Relaxed surfaces of MgPt5Ag2 (P2/m)

Miller indices refer to the conventional cell with roughly a = 4.8 Å, b = 2.8 Å, c = 9.2 Å, beta = 100.1°. A slab's termination, or an adsorbate's site, needn't be the most stable one. Unless it was free, the lattice is the bulk crystal's, which may come from another functional.

A (001) slab (2 Ag, 1 Mg and 5 Pt atoms), relaxed in r2SCAN with the first 4 atoms held:
8
Lattice="2.8006 0 0 0 4.7987 0 0 0 21.3369" pbc="T T F"
Ag 0 3.291 5.91
Ag 1.4 0.89 5.984
Pt 0 1.678 8.338
Pt 1.4 4.084 8.363
Mg 0 0.022 10.606
Pt 1.4 2.421 10.603
Pt 1.4 0.753 12.816
Pt 0 3.189 12.828

A (001) slab with H2O added as an adsorbate (8 Ag, 2 H, 4 Mg, 1 O and 20 Pt atoms), relaxed in r2SCAN with the first 16 atoms held:
35
Lattice="5.6012 4.7987 0 -5.6012 4.7987 0 0 0 21.3369" pbc="T T F"
Pt -2.801 3.168 5.998
Pt 0 3.168 5.998
Pt 2.801 3.168 5.998
Pt -4.201 5.53 6.013
Pt -1.4 5.53 6.013
Pt 1.4 5.53 6.013
Pt 4.201 5.53 6.013
Pt 0 7.966 5.998
Mg 0 0 8.224
Pt -1.4 2.399 8.224
Pt 1.4 2.399 8.224
Mg -2.801 4.799 8.224
Mg 0 4.799 8.224
Mg 2.801 4.799 8.224
Pt -1.4 7.198 8.224
Pt 1.4 7.198 8.224
Pt 0 1.653 10.486
Pt -4.2 4.039 10.462
Pt -1.399 4.04 10.46
Pt 1.402 4.042 10.471
Pt 4.198 4.041 10.46
Pt -2.8 6.453 10.486
Pt 0.003 6.451 10.496
Pt 2.799 6.452 10.503
Ag -4.199 5.648 12.842
Ag -1.405 5.645 12.83
Ag 4.208 5.644 12.841
Ag -0.004 3.244 12.907
Ag 2.806 3.244 12.922
Ag -2.796 3.258 12.924
Ag 1.405 5.648 12.881
Ag -0.002 8.056 12.905
H 0.628 4.876 15.543
O 1.177 5.665 15.461
H 0.562 6.401 15.558

A (001) slab with H2O added as an adsorbate (8 Ag, 2 H, 4 Mg, 1 O and 20 Pt atoms), relaxed in r2SCAN with the first 16 atoms held:
35
Lattice="5.6012 4.7987 0 -5.6012 4.7987 0 0 0 21.3369" pbc="T T F"
Ag -2.801 3.291 5.91
Ag 0 3.291 5.91
Ag 2.801 3.291 5.91
Ag 0 8.09 5.91
Ag -4.201 5.689 5.984
Ag -1.4 5.689 5.984
Ag 1.4 5.689 5.984
Ag 4.201 5.689 5.984
Pt 0 1.678 8.338
Pt -2.801 6.477 8.338
Pt 0 6.477 8.338
Pt 2.801 6.477 8.338
Pt -4.201 4.084 8.363
Pt -1.4 4.084 8.363
Pt 1.4 4.084 8.363
Pt 4.201 4.084 8.363
Mg 0 0.029 10.597
Pt -1.402 2.436 10.61
Pt 1.405 2.423 10.596
Mg -2.799 4.82 10.615
Mg 0.004 4.828 10.597
Mg 2.802 4.828 10.601
Pt -1.4 7.22 10.596
Pt 1.404 7.234 10.61
Pt -2.795 3.15 12.845
Pt 0.023 3.195 12.824
Pt 2.805 3.181 12.82
Pt 1.399 5.542 12.805
Pt 4.21 5.542 12.805
Pt -4.208 5.553 12.807
Pt -1.385 5.554 12.807
Pt -0.015 7.995 12.824
O -2.821 3.365 15.29
H -3.62 3.906 15.349
H -2.089 3.989 15.381

A (001) slab with NH3 added as an adsorbate (8 Ag, 3 H, 4 Mg, 1 N and 20 Pt atoms), relaxed in r2SCAN with the first 16 atoms held:
36
Lattice="5.6012 4.7987 0 -5.6012 4.7987 0 0 0 21.3369" pbc="T T F"
Ag -2.801 3.291 5.91
Ag 0 3.291 5.91
Ag 2.801 3.291 5.91
Ag 0 8.09 5.91
Ag -4.201 5.689 5.984
Ag -1.4 5.689 5.984
Ag 1.4 5.689 5.984
Ag 4.201 5.689 5.984
Pt 0 1.678 8.338
Pt -2.801 6.477 8.338
Pt 0 6.477 8.338
Pt 2.801 6.477 8.338
Pt -4.201 4.084 8.363
Pt -1.4 4.084 8.363
Pt 1.4 4.084 8.363
Pt 4.201 4.084 8.363
Mg 0.001 0.029 10.59
Pt -1.4 2.42 10.596
Pt 1.411 2.445 10.623
Mg -2.801 4.827 10.6
Mg 0 4.827 10.59
Mg 2.801 4.824 10.615
Pt -1.411 7.244 10.623
Pt 1.4 7.219 10.595
Pt -2.8 3.161 12.827
Pt -0.028 3.176 12.823
Pt -4.213 5.514 12.81
Pt -1.387 5.513 12.81
Pt 1.384 5.54 12.804
Pt 4.218 5.54 12.805
Pt 0.029 7.975 12.823
Pt 2.802 3.109 12.896
N 2.799 3.28 15.043
H 2.821 4.26 15.301
H 1.959 2.849 15.411
H -1.98 7.612 15.407

A (001) slab with NH3 added as an adsorbate (8 Ag, 3 H, 4 Mg, 1 N and 20 Pt atoms), relaxed in r2SCAN with the first 16 atoms held:
36
Lattice="5.6012 4.7987 0 -5.6012 4.7987 0 0 0 21.3369" pbc="T T F"
Pt -2.801 3.168 5.998
Pt 0 3.168 5.998
Pt 2.801 3.168 5.998
Pt -4.201 5.53 6.013
Pt -1.4 5.53 6.013
Pt 1.4 5.53 6.013
Pt 4.201 5.53 6.013
Pt 0 7.966 5.998
Mg 0 0 8.224
Pt -1.4 2.399 8.224
Pt 1.4 2.399 8.224
Mg -2.801 4.799 8.224
Mg 0 4.799 8.224
Mg 2.801 4.799 8.224
Pt -1.4 7.198 8.224
Pt 1.4 7.198 8.224
Pt -0.001 1.654 10.481
Pt -4.201 4.039 10.462
Pt -1.397 4.042 10.457
Pt 1.401 4.044 10.478
Pt 4.198 4.042 10.457
Pt -2.799 6.453 10.481
Pt 0.005 6.45 10.502
Pt 2.796 6.45 10.503
Ag -1.41 5.646 12.831
Ag 4.212 5.646 12.831
Ag -4.2 5.653 12.841
Ag -0.009 3.243 12.91
Ag 2.811 3.242 12.911
Ag -2.794 3.265 12.91
Ag 1.401 5.653 12.907
Ag -0.005 8.064 12.909
N 1.393 5.674 15.307
H 0.556 6.13 15.648
H 1.414 4.724 15.656
H 2.201 6.172 15.66
